Relaxed point defects in CsFeNi3O8 (R-3m)

Each is one defect in a periodic cell, named by the atoms that it adds and removes. Nearby atoms may have rearranged, and its site needn't be the most stable one. Unless it was free, the lattice is the bulk crystal's, which may come from another functional.

One interstitial O atom (Cs4Fe4Ni12O33, net moment 1.3 μB), relaxed in r2SCAN+U with the lattice free:
53
Lattice="2.8393 -1.6398 -7.2702 8.5288 1.6405 7.2742 2.8441 -8.2536 7.2845" pbc="T T T"
O 4.214 -2.426 -4.583
Ni 1.484 -0.846 -3.679
Ni 4.262 -5.73 -3.6
Ni 2.859 -3.292 -3.619
Fe 5.683 -3.28 -3.564
Ni 4.279 -0.819 -3.622
Ni 7.087 -0.818 -3.607
O 4.183 -4.146 -2.627
O 2.932 -1.686 -2.649
O 5.678 -1.528 -2.62
Cs 0.042 -0.031 -0.058
Cs 2.846 -4.892 0.009
Cs 8.521 -4.936 0.017
Cs 5.634 -0.015 0.01
O 5.746 -8.35 2.646
O 10.068 -0.817 2.65
O 8.531 -8.227 2.719
O 4.214 -5.662 2.674
O 7.177 -5.727 2.701
O 9.881 -5.729 2.707
O 2.845 -3.362 2.693
O 8.528 -3.402 2.68
O 5.697 -3.294 2.715
O 11.361 -3.298 2.713
O 4.316 -0.785 2.702
O 6.988 -0.816 2.664
Fe 5.671 -6.596 3.616
Ni 2.845 -6.51 3.627
Fe 8.529 -1.637 3.617
Ni 7.048 0.795 3.612
Ni 8.528 -6.592 3.668
Ni 4.266 -4.09 3.672
Ni 7.106 -4.116 3.663
Ni 9.951 -4.116 3.663
Ni 5.669 -1.652 3.666
O 4.193 -7.461 4.518
O 8.535 0.118 4.52
O 7.165 -7.453 4.615
O 9.879 -7.453 4.629
O 8.527 -4.942 4.609
O 5.686 -4.849 4.633
O 11.37 -4.843 4.639
O 7.038 -2.512 4.619
O 10.02 -2.507 4.613
O 5.591 -0.049 4.64
O 2.844 -4.81 4.652
O 4.342 -2.51 4.651
O 11.377 -6.662 8.424
O 11.376 -6.622 9.692
O 8.473 -6.706 9.942
O 10.003 -4.024 9.954
Fe 8.547 -4.955 10.913
O 10.037 -5.82 11.806
